Relaxed crystal structures

CuMnInO4 (P2/m), relaxed in r2SCAN+U:
{"group": "P2/m", "cell": {"a": 5.731, "b": 3.561, "c": 8.163, "beta": 102.12}, "sites": [["In", "1a", 0, 0, 0], ["In", "1e", 0.5, 0.5, 0], ["Mn", "2m", 0.2236, 0, 0.6312], ["Cu", "2n", 0.7272, 0.5, 0.6389], ["O", "2m", 0.2988, 0, 0.8705], ["O", "2n", 0.7968, 0.5, 0.8798], ["O", "2m", 0.1441, 0, 0.3898], ["O", "2n", 0.6624, 0.5, 0.3861]]}

ZnFeInO4 (P21/m), relaxed in r2SCAN+U:
{"group": "P2_1/m", "cell": {"a": 5.768, "b": 3.343, "c": 8.839, "beta": 102.62}, "sites": [["In", "2e", 0.2444, 0.25, -0.0044], ["Fe", "2e", 0.4647, 0.25, 0.6497], ["Zn", "2e", 0.0319, 0.25, 0.3545], ["O", "2e", 0.5433, 0.25, 0.8769], ["O", "2e", 0.9587, 0.25, 0.122], ["O", "2e", 0.3923, 0.25, 0.3846], ["O", "2e", 0.1331, 0.25, 0.6141]]}

ZnFeInO4 (P2/m), relaxed in r2SCAN+U:
{"group": "P2/m", "cell": {"a": 5.755, "b": 3.328, "c": 8.896, "beta": 102.82}, "sites": [["In", "1a", 0, 0, 0], ["In", "1e", 0.5, 0.5, 0], ["Fe", "2m", 0.2146, 0, 0.6428], ["Zn", "2n", 0.7179, 0.5, 0.6549], ["O", "2m", 0.291, 0, 0.8718], ["O", "2n", 0.7913, 0.5, 0.8832], ["O", "2m", 0.1273, 0, 0.3914], ["O", "2n", 0.6338, 0.5, 0.3783]]}

Cu2MnFeIn2O8 (P21/m), relaxed in r2SCAN+U:
{"group": "P2_1/m", "cell": {"a": 5.947, "b": 6.793, "c": 8.322, "beta": 103.84}, "sites": [["In", "2e", 0.0046, 0.25, 0.011], ["In", "2b", 0.5, 0, 0], ["Fe", "2e", 0.2171, 0.25, 0.6343], ["Mn", "2e", 0.2087, 0.75, 0.6321], ["Cu", "4f", 0.7103, -0.0016, 0.6419], ["O", "2e", 0.2929, 0.25, 0.8769], ["O", "2e", 0.2959, 0.75, 0.8669], ["O", "4f", 0.7894, 0.0068, 0.8795], ["O", "2e", 0.1152, 0.25, 0.3718], ["O", "2e", 0.1123, 0.75, 0.3965], ["O", "4f", 0.6371, -0.0046, 0.3925]]}

LiCu2FeAl2O6 (R-3m), relaxed in r2SCAN+U:
{"group": "R-3m", "cell": {"a": 2.88, "c": 48.701}, "sites": [["Fe", "3a", 0, 0, 0], ["Li", "3b", 0, 0, 0.5], ["Cu", "6c", 0, 0, 0.3938], ["Al", "6c", 0, 0, 0.1184], ["O", "6c", 0, 0, 0.3558], ["O", "6c", 0, 0, 0.4323], ["O", "6c", 0, 0, 0.1943]]}

LiCuFeAlO4 (P3m1), relaxed in r2SCAN+U:
{"group": "P3m1", "cell": {"a": 2.899, "c": 10.541}, "sites": [["Fe", "1a", 0, 0, 0], ["O", "1b", "1/3", "2/3", 0.103], ["Cu", "1b", "1/3", "2/3", 0.2786], ["O", "1b", "1/3", "2/3", 0.4559], ["Al", "1c", "2/3", "1/3", 0.5458], ["O", "1a", 0, 0, 0.6404], ["Li", "1b", "1/3", "2/3", 0.7695], ["O", "1c", "2/3", "1/3", 0.8916]]}

Cu4FeAl3O8 (P-3m1), relaxed in r2SCAN+U:
{"group": "P-3m1", "cell": {"a": 2.886, "c": 22.821}, "sites": [["Fe", "1a", 0, 0, 0], ["Al", "1b", 0, 0, 0.5], ["Al", "2c", 0, 0, 0.2527], ["Cu", "2d", "1/3", "2/3", 0.1289], ["Cu", "2d", "1/3", "2/3", 0.6237], ["O", "2d", "1/3", "2/3", 0.0479], ["O", "2d", "1/3", "2/3", 0.211], ["O", "2d", "1/3", "2/3", 0.7056], ["O", "2d", "1/3", "2/3", 0.5417]]}

Cu4FeAl3O8 (R-3m), relaxed in r2SCAN+U:
{"group": "R-3m", "cell": {"a": 5.794, "c": 17.035}, "sites": [["Fe", "3b", 0, 0, 0.5], ["Al", "9d", 0.5, 0, 0.5], ["Cu", "3a", 0, 0, 0], ["Cu", "9e", 0.5, 0, 0], ["O", "6c", 0, 0, 0.1095], ["O", "18h", 0.5077, 0.4923, 0.1093]]}

Cu4FeAl3O8 (P2/m), relaxed in r2SCAN+U:
{"group": "P2/m", "cell": {"a": 10.059, "b": 2.884, "c": 6.59, "beta": 120.43}, "sites": [["Fe", "1a", 0, 0, 0], ["Al", "1d", 0.5, 0, 0], ["Al", "2n", 0.2554, 0.5, 0], ["Cu", "1c", 0, 0, 0.5], ["Cu", "1g", 0.5, 0, 0.5], ["Cu", "2n", 0.257, 0.5, 0.5039], ["O", "2m", 0.8803, 0, 0.1737], ["O", "2n", 0.6369, 0.5, 0.168], ["O", "2m", 0.393, 0, 0.1695], ["O", "2n", 0.1541, 0.5, 0.1776]]}
